Relaxed surfaces of GaHf3N2 (P63/mmc)

Miller indices refer to the conventional cell with roughly a = 3.2 Å, c = 19.3 Å. A slab's termination, or an adsorbate's site, needn't be the most stable one. Unless it was free, the lattice is the bulk crystal's, which may come from another functional.

A (0001) slab (4 Ga, 12 Hf and 8 N atoms), relaxed in r2SCAN:
24
Lattice="3.1814 0 0 0 5.5103 0 0 0 34.2799" pbc="T T F"
Ga 0 0.558 7.551
Hf 0 3.569 9.642
Hf 1.591 0.892 9.684
N 1.591 4.533 11.029
N 0 1.797 11.058
Hf 1.591 2.712 12.337
Hf 0 5.463 12.318
N 1.591 0.867 13.608
N 0 3.629 13.601
Hf 0 1.789 14.94
Hf 1.591 4.544 14.938
Ga 1.591 2.707 17.141
Ga 0 5.462 17.139
Hf 0 1.789 19.342
Hf 1.591 4.544 19.34
N 1.591 0.874 20.678
N 0 3.622 20.672
Hf 0 5.467 21.943
Hf 1.591 2.707 21.962
N 1.591 4.552 23.221
N 0 1.778 23.251
Hf 1.591 0.814 24.638
Hf 0 3.648 24.596
Ga 1.591 3.314 26.729
